Relaxed structures: Sr5InAl8

In Sr5InAl8, one Sr atom in 20 (18-fold site) was replaced by Ca or Ba. All runs used one cell of 56 atoms, in which the atoms and the lattice relaxed.

Sr5InAl8 (R-3m), relaxed in r2SCAN+SOC (our DFT code):
{"group": "R-3m", "cell": {"a": 5.885, "c": 36.014}, "sites": [["Al", "6c", 0, 0, 0.3757], ["Al", "18h", 0.0135, 0.5067, 0.7656], ["In", "3b", 0, 0, 0.5], ["Sr", "3a", 0, 0, 0], ["Sr", "6c", 0, 0, 0.1836], ["Sr", "6c", 0, 0, 0.2836]]}

Sr5InAl8 (R-3m), relaxed in HSE06 (our DFT code):
{"group": "R-3m", "cell": {"a": 5.9, "c": 35.978}, "sites": [["Al", "6c", 0, 0, 0.3758], ["Al", "18h", 0.0136, 0.5068, 0.7658], ["In", "3b", 0, 0, 0.5], ["Sr", "3a", 0, 0, 0], ["Sr", "6c", 0, 0, 0.1835], ["Sr", "6c", 0, 0, 0.2835]]}

Sr5InAl8 (R-3m), relaxed in HSE12 (our DFT code):
{"group": "R-3m", "cell": {"a": 5.897, "c": 35.918}, "sites": [["Al", "6c", 0, 0, 0.376], ["Al", "18h", 0.0133, 0.5067, 0.7659], ["In", "3b", 0, 0, 0.5], ["Sr", "3a", 0, 0, 0], ["Sr", "6c", 0, 0, 0.1834], ["Sr", "6c", 0, 0, 0.2834]]}

Sr5InAl8 (R-3m), relaxed in optB88-vdW (CP2K):
{"group": "R-3m", "cell": {"a": 5.91, "c": 36.081}, "sites": [["Al", "6c", 0, 0, 0.3753], ["Al", "18h", 0.017, 0.5085, 0.765], ["In", "3b", 0, 0, 0.5], ["Sr", "3a", 0, 0, 0], ["Sr", "6c", 0, 0, 0.1839], ["Sr", "6c", 0, 0, 0.2839]]}

Ca substituting for Sr (18-fold site) in Sr5InAl8 (R-3m), 1 in 20, relaxed in r2SCAN (our DFT code):
{"group": "R-3m", "cell": {"a": 11.752, "c": 35.99}, "sites": [["Al", "6c", 0, 0, 0.3756], ["Al", "18h", 0.0019, 0.5009, 0.6246], ["Al", "18h", 0.08, 0.1599, 0.9009], ["Al", "18h", 0.0868, 0.1735, 0.4322], ["Al", "36i", 0.0064, 0.2534, 0.2346], ["Ca", "3a", 0, 0, 0], ["In", "3b", 0, 0, 0.5], ["In", "9d", 0, 0.5, 0.5], ["Sr", "6c", 0, 0, 0.184], ["Sr", "6c", 0, 0, 0.2838], ["Sr", "9e", 0, 0.5, 0], ["Sr", "18h", 0.0001, 0.5, 0.1837], ["Sr", "18h", 0.002, 0.501, 0.7161]]}

Ca substituting for Sr (18-fold site) in Sr5InAl8 (R-3m), 1 in 20, relaxed in PBEsol (our DFT code):
{"group": "R-3m", "cell": {"a": 11.634, "c": 35.644}, "sites": [["Al", "6c", 0, 0, 0.3744], ["Al", "18h", 0.002, 0.501, 0.6258], ["Al", "18h", 0.0801, 0.1602, 0.9009], ["Al", "18h", 0.0866, 0.1732, 0.4321], ["Al", "36i", 0.0062, 0.2533, 0.2347], ["Ca", "3a", 0, 0, 0], ["In", "3b", 0, 0, 0.5], ["In", "9d", 0, 0.5, 0.5], ["Sr", "6c", 0, 0, 0.184], ["Sr", "6c", 0, 0, 0.2835], ["Sr", "9e", 0, 0.5, 0], ["Sr", "18h", 0.0001, 0.5, 0.1837], ["Sr", "18h", 0.0019, 0.5009, 0.7164]]}

Ca substituting for Sr (18-fold site) in Sr5InAl8 (R-3m), 1 in 20, relaxed in HSE06 (our DFT code):
{"group": "R-3m", "cell": {"a": 11.781, "c": 35.957}, "sites": [["Al", "6c", 0, 0, 0.3757], ["Al", "18h", 0.0017, 0.5009, 0.6244], ["Al", "18h", 0.0799, 0.1599, 0.9007], ["Al", "18h", 0.0868, 0.1735, 0.4323], ["Al", "36i", 0.0065, 0.2534, 0.2344], ["Ca", "3a", 0, 0, 0], ["In", "3b", 0, 0, 0.5], ["In", "9d", 0, 0.5, 0.5], ["Sr", "6c", 0, 0, 0.1838], ["Sr", "6c", 0, 0, 0.2837], ["Sr", "9e", 0, 0.5, 0], ["Sr", "18h", 0.0001, 0.5, 0.1836], ["Sr", "18h", 0.002, 0.501, 0.7162]]}

Ca substituting for Sr (18-fold site) in Sr5InAl8 (R-3m), 1 in 20, relaxed in HSE12 (our DFT code):
{"group": "R-3m", "cell": {"a": 11.775, "c": 35.899}, "sites": [["Al", "6c", 0, 0, 0.3759], ["Al", "18h", 0.0017, 0.5008, 0.6243], ["Al", "18h", 0.08, 0.16, 0.9006], ["Al", "18h", 0.0867, 0.1734, 0.4324], ["Al", "36i", 0.0063, 0.2533, 0.2343], ["Ca", "3a", 0, 0, 0], ["In", "3b", 0, 0, 0.5], ["In", "9d", 0, 0.5, 0.5], ["Sr", "6c", 0, 0, 0.1837], ["Sr", "6c", 0, 0, 0.2836], ["Sr", "9e", 0, 0.5, 0], ["Sr", "18h", 0.0001, 0.5, 0.1834], ["Sr", "18h", 0.002, 0.501, 0.7163]]}

Ca substituting for Sr (18-fold site) in Sr5InAl8 (R-3m), 1 in 20, relaxed in optB88-vdW (CP2K):
{"group": "R-3m", "cell": {"a": 11.799, "c": 36.074}, "sites": [["Al", "6c", 0, 0, 0.3752], ["Al", "18h", 0.0018, 0.5009, 0.6249], ["Al", "18h", 0.0791, 0.1582, 0.9014], ["Al", "18h", 0.0876, 0.1753, 0.4316], ["Al", "36i", 0.0082, 0.2543, 0.2351], ["Ca", "3a", 0, 0, 0], ["In", "3b", 0, 0, 0.5], ["In", "9d", 0, 0.5, 0.5], ["Sr", "6c", 0, 0, 0.1842], ["Sr", "6c", 0, 0, 0.2841], ["Sr", "9e", 0, 0.5, 0], ["Sr", "18h", 0.0001, 0.5001, 0.184], ["Sr", "18h", 0.0023, 0.5012, 0.7157]]}

Ba substituting for Sr (18-fold site) in Sr5InAl8 (R-3m), 1 in 20, relaxed in r2SCAN (our DFT code):
{"group": "R-3m", "cell": {"a": 11.793, "c": 36.058}, "sites": [["Al", "6c", 0, 0, 0.3757], ["Al", "18h", 0.0025, 0.5013, 0.3761], ["Al", "18h", 0.08, 0.16, 0.9011], ["Al", "18h", 0.0866, 0.1732, 0.4323], ["Al", "36i", 0.0073, 0.2536, 0.2341], ["Ba", "3a", 0, 0, 0], ["In", "3b", 0, 0, 0.5], ["In", "9d", 0, 0.5, 0.5], ["Sr", "6c", 0, 0, 0.1833], ["Sr", "6c", 0, 0, 0.2833], ["Sr", "9e", 0, 0.5, 0], ["Sr", "18h", 0, 0.5, 0.1836], ["Sr", "18h", 0.0011, 0.5006, 0.2834]]}

Ba substituting for Sr (18-fold site) in Sr5InAl8 (R-3m), 1 in 20, relaxed in PBEsol (our DFT code):
{"group": "R-3m", "cell": {"a": 11.673, "c": 35.687}, "sites": [["Al", "6c", 0, 0, 0.3745], ["Al", "18h", 0.0025, 0.5012, 0.3748], ["Al", "18h", 0.0801, 0.1601, 0.9013], ["Al", "18h", 0.0865, 0.173, 0.4322], ["Al", "36i", 0.007, 0.2533, 0.2342], ["Ba", "3a", 0, 0, 0], ["In", "3b", 0, 0, 0.5], ["In", "9d", 0, 0.5, 0.5], ["Sr", "6c", 0, 0, 0.1833], ["Sr", "6c", 0, 0, 0.283], ["Sr", "9e", 0, 0.5, 0], ["Sr", "18h", 0, 0.5, 0.1836], ["Sr", "18h", 0.001, 0.5005, 0.2832]]}

Ba substituting for Sr (18-fold site) in Sr5InAl8 (R-3m), 1 in 20, relaxed in r2SCAN+SOC (our DFT code):
{"group": "R-3m", "cell": {"a": 11.791, "c": 36.056}, "sites": [["Al", "6c", 0, 0, 0.3758], ["Al", "18h", 0.0026, 0.5013, 0.3762], ["Al", "18h", 0.08, 0.16, 0.9011], ["Al", "18h", 0.0866, 0.1732, 0.4324], ["Al", "36i", 0.0074, 0.2536, 0.2341], ["Ba", "3a", 0, 0, 0], ["In", "3b", 0, 0, 0.5], ["In", "9d", 0, 0.5, 0.5], ["Sr", "6c", 0, 0, 0.1833], ["Sr", "6c", 0, 0, 0.2833], ["Sr", "9e", 0, 0.5, 0], ["Sr", "18h", 0, 0.5, 0.1836], ["Sr", "18h", 0.0011, 0.5006, 0.2834]]}

Ba substituting for Sr (18-fold site) in Sr5InAl8 (R-3m), 1 in 20, relaxed in HSE06 (our DFT code):
{"group": "R-3m", "cell": {"a": 11.821, "c": 36.016}, "sites": [["Al", "6c", 0, 0, 0.3759], ["Al", "18h", 0.0023, 0.5012, 0.3762], ["Al", "18h", 0.0799, 0.1597, 0.9011], ["Al", "18h", 0.0866, 0.1733, 0.4325], ["Al", "36i", 0.0074, 0.2536, 0.234], ["Ba", "3a", 0, 0, 0], ["In", "3b", 0, 0, 0.5], ["In", "9d", 0, 0.5, 0.5], ["Sr", "6c", 0, 0, 0.1831], ["Sr", "6c", 0, 0, 0.2832], ["Sr", "9e", 0, 0.5, 0], ["Sr", "18h", 0, 0.5, 0.8166], ["Sr", "18h", 0.0013, 0.5006, 0.2833]]}

Ba substituting for Sr (18-fold site) in Sr5InAl8 (R-3m), 1 in 20, relaxed in HSE12 (our DFT code):
{"group": "R-3m", "cell": {"a": 11.815, "c": 35.954}, "sites": [["Al", "6c", 0, 0, 0.376], ["Al", "18h", 0.0023, 0.5012, 0.3764], ["Al", "18h", 0.0799, 0.1598, 0.901], ["Al", "18h", 0.0866, 0.1731, 0.4326], ["Al", "36i", 0.0073, 0.2535, 0.2338], ["Ba", "3a", 0, 0, 0], ["In", "3b", 0, 0, 0.5], ["In", "9d", 0, 0.5, 0.5], ["Sr", "6c", 0, 0, 0.183], ["Sr", "6c", 0, 0, 0.2831], ["Sr", "9e", 0, 0.5, 0], ["Sr", "18h", 0, 0.5, 0.8167], ["Sr", "18h", 0.0012, 0.5006, 0.2832]]}

Ba substituting for Sr (18-fold site) in Sr5InAl8 (R-3m), 1 in 20, relaxed in optB88-vdW (CP2K):
{"group": "R-3m", "cell": {"a": 11.845, "c": 36.114}, "sites": [["Al", "6c", 0, 0, 0.3754], ["Al", "18h", 0.0027, 0.5014, 0.3758], ["Al", "18h", 0.079, 0.1581, 0.9018], ["Al", "18h", 0.0875, 0.1749, 0.4318], ["Al", "36i", 0.0092, 0.2545, 0.2347], ["Ba", "3a", 0, 0, 0], ["In", "3b", 0, 0, 0.5], ["In", "9d", 0, 0.5, 0.5], ["Sr", "6c", 0, 0, 0.1835], ["Sr", "6c", 0, 0, 0.2837], ["Sr", "9e", 0, 0.5, 0], ["Sr", "18h", 0, 0.5, 0.1838], ["Sr", "18h", 0.0015, 0.5008, 0.2838]]}
